Relaxed surfaces of KSnCl3 (Pm-3m)

Miller indices refer to the conventional cell with roughly a = 5.5 Å. A slab's termination, or an adsorbate's site, needn't be the most stable one. Unless it was free, the lattice is the bulk crystal's, which may come from another functional.

A (210) slab (36 Cl, 12 K and 12 Sn atoms), relaxed in r2SCAN+rVV10 with the first 24 atoms held:
60
Lattice="10.9803 0 0 0 12.2764 0 0 0 30.2916" pbc="T T F"
K 0 2.455 12.691
K 5.49 2.455 12.691
Cl 2.745 8.593 12.691
Cl 8.235 8.593 12.691
Cl 2.745 0 13.918
Cl 8.235 0 13.918
Cl 0 6.138 13.918
Sn 2.745 6.138 13.918
Cl 5.49 6.138 13.918
Sn 8.235 6.138 13.918
Cl 2.745 3.683 15.146
Cl 8.235 3.683 15.146
K 0 9.821 15.146
K 5.49 9.821 15.146
Cl 0 1.228 16.373
Sn 2.745 1.228 16.373
Cl 5.49 1.228 16.373
Sn 8.235 1.228 16.373
Cl 2.745 7.366 16.373
Cl 8.235 7.366 16.373
K 0 4.911 17.601
K 5.49 4.911 17.601
Cl 2.745 11.049 17.601
Cl 8.235 11.049 17.601
Cl 10.367 3.49 8.367
K 10.338 0.445 9.042
Sn 7.991 3.968 9.018
Cl 2.882 6.96 8.983
Cl 1.069 10.232 9.011
Sn 2.764 4.468 9.145
Cl 7.434 9.279 9.291
Cl 1.904 1.392 10.427
Cl 4.975 4.466 10.483
Cl 8.586 5.718 10.685
Cl 8.152 2.14 10.807
K 0.199 7.724 10.801
K 5.35 7.639 10.933
Sn 2.354 11.155 11.083
Cl 1.482 4.797 11.272
Sn 7.92 10.78 11.271
Cl 5.548 10.781 12.048
Cl 0.044 11.076 12.165
Cl 5.534 8.566 18.126
Cl 0.057 8.861 18.244
Cl 6.972 2.569 19.02
Sn 2.43 8.862 19.021
Sn 7.844 8.487 19.208
K 10.841 12.003 19.358
Cl 2.662 5.226 19.485
K 5.689 11.918 19.491
Cl 3.096 1.647 19.606
Cl 10.465 2.899 19.809
Cl 7.394 5.974 19.864
Cl 1.943 10.363 21.001
Sn 8.254 2.898 21.147
K 4.848 6.921 21.25
Cl 8.372 0.406 21.309
Sn 2.501 3.398 21.274
Cl 6.559 9.41 21.28
Cl 4.877 3.876 21.925

A (210) slab (18 Cl, 6 K and 6 Sn atoms), relaxed in r2SCAN+rVV10 with the first 10 atoms held:
30
Lattice="5.4902 0 0 0 12.2764 0 0 0 29.064" pbc="T T F"
Cl 2.745 0 12.691
Cl 0 6.138 12.691
Sn 2.745 6.138 12.691
Cl 2.745 3.683 13.918
K 0 9.821 13.918
Cl 0 1.228 15.146
Sn 2.745 1.228 15.146
Cl 2.745 7.366 15.146
K 0 4.911 16.373
Cl 2.745 11.049 16.373
Sn 2.745 3.79 8.252
Cl 2.745 9.028 8.283
Cl 0 3.952 8.772
K 0 7.551 9.557
Cl 2.745 5.879 9.652
Sn 2.745 10.81 10.062
Cl 2.745 2.263 10.207
Cl 0 10.651 10.592
K 0 2.02 11.746
Cl 2.745 8.9 11.864
Cl 2.745 5.081 17.586
Cl 0 8.976 17.832
Sn 2.745 8.665 18.021
K 0 12.238 18.188
Cl 2.745 1.643 18.378
Cl 0 3.715 19.319
Sn 2.745 3.841 19.741
Cl 2.745 10.459 19.911
Cl 2.745 7.054 20.45
K 0 8.413 20.84

A (100) slab (18 Cl, 6 K and 6 Sn atoms), relaxed in r2SCAN+rVV10 with the first 16 atoms held:
30
Lattice="5.4902 0 0 0 10.9803 0 0 0 32.0305" pbc="T T F"
Cl 2.745 0 13.27
Cl 0 2.745 13.27
Sn 2.745 2.745 13.27
Cl 2.745 5.49 13.27
Cl 0 8.235 13.27
Sn 2.745 8.235 13.27
K 0 0 16.015
Cl 2.745 2.745 16.015
K 0 5.49 16.015
Cl 2.745 8.235 16.015
Cl 2.745 0 18.76
Cl 0 2.745 18.76
Sn 2.745 2.745 18.76
Cl 2.745 5.49 18.76
Cl 0 8.235 18.76
Sn 2.745 8.235 18.76
Sn 2.745 2.892 8.33
Cl 0 2.909 8.901
Cl 2.745 4.912 9.773
Cl 2.745 1.267 10.235
Cl 2.745 8.424 10.678
K 0 5.61 11.041
K 0 10.803 11.04
K 0 0.12 20.989
K 0 5.313 20.991
Cl 2.745 2.933 21.353
Cl 2.745 6.757 21.796
Cl 2.745 10.402 22.257
Cl 0 8.399 23.129
Sn 2.745 8.382 23.7

A (310) slab (36 Cl, 12 K and 12 Sn atoms), relaxed in r2SCAN+rVV10 with the first 26 atoms held:
60
Lattice="10.9803 0 0 0 17.3614 0 0 0 25.9768" pbc="T T F"
K 0 6.945 11.252
K 5.49 6.945 11.252
Cl 0 15.625 11.252
Sn 2.745 15.625 11.252
Cl 5.49 15.625 11.252
Sn 8.235 15.625 11.252
Cl 2.745 4.34 12.12
Cl 8.235 4.34 12.12
Cl 2.745 13.021 12.12
Cl 8.235 13.021 12.12
K 0 1.736 12.988
K 5.49 1.736 12.988
Cl 0 10.417 12.988
Sn 2.745 10.417 12.988
Cl 5.49 10.417 12.988
Sn 8.235 10.417 12.988
Cl 2.745 7.813 13.856
Cl 8.235 7.813 13.856
Cl 2.745 16.493 13.856
Cl 8.235 16.493 13.856
Cl 0 5.208 14.725
Sn 2.745 5.208 14.725
Cl 5.49 5.208 14.725
Sn 8.235 5.208 14.725
K 0 13.889 14.725
K 5.49 13.889 14.725
Sn 2.73 8.797 8.123
K 10.833 16.894 8.592
Cl 2.266 14.613 8.839
Cl 8.615 14.569 8.811
Cl 7.874 6.357 9.356
Cl 0.888 9.681 9.525
Cl 4.542 9.736 9.527
Sn 8.018 3.838 9.599
Cl 2.781 6.739 9.588
Sn 2.561 3.616 9.667
Cl 0.036 4.137 9.888
K 10.883 12.614 10.155
Cl 5.493 3.528 10.267
K 5.734 12.482 10.298
Cl 2.07 1.194 10.465
Cl 8.732 0.937 10.58
Cl 8.206 9.795 10.603
Cl 3.242 2.535 15.397
Cl 2.716 11.039 15.373
Cl 7.561 2.278 15.512
K 0.244 8.352 15.679
Cl 0.002 17.306 15.71
K 5.393 8.219 15.822
Cl 5.526 16.697 16.089
Sn 8.051 17.217 16.309
Cl 8.271 14.095 16.389
Sn 2.528 16.995 16.377
Cl 10.032 11.098 16.45
Cl 6.378 11.153 16.452
Cl 2.383 14.477 16.62
Cl 7.756 6.22 17.138
Cl 3.125 6.265 17.166
K 5.343 3.94 17.385
Sn 8.22 12.037 17.854
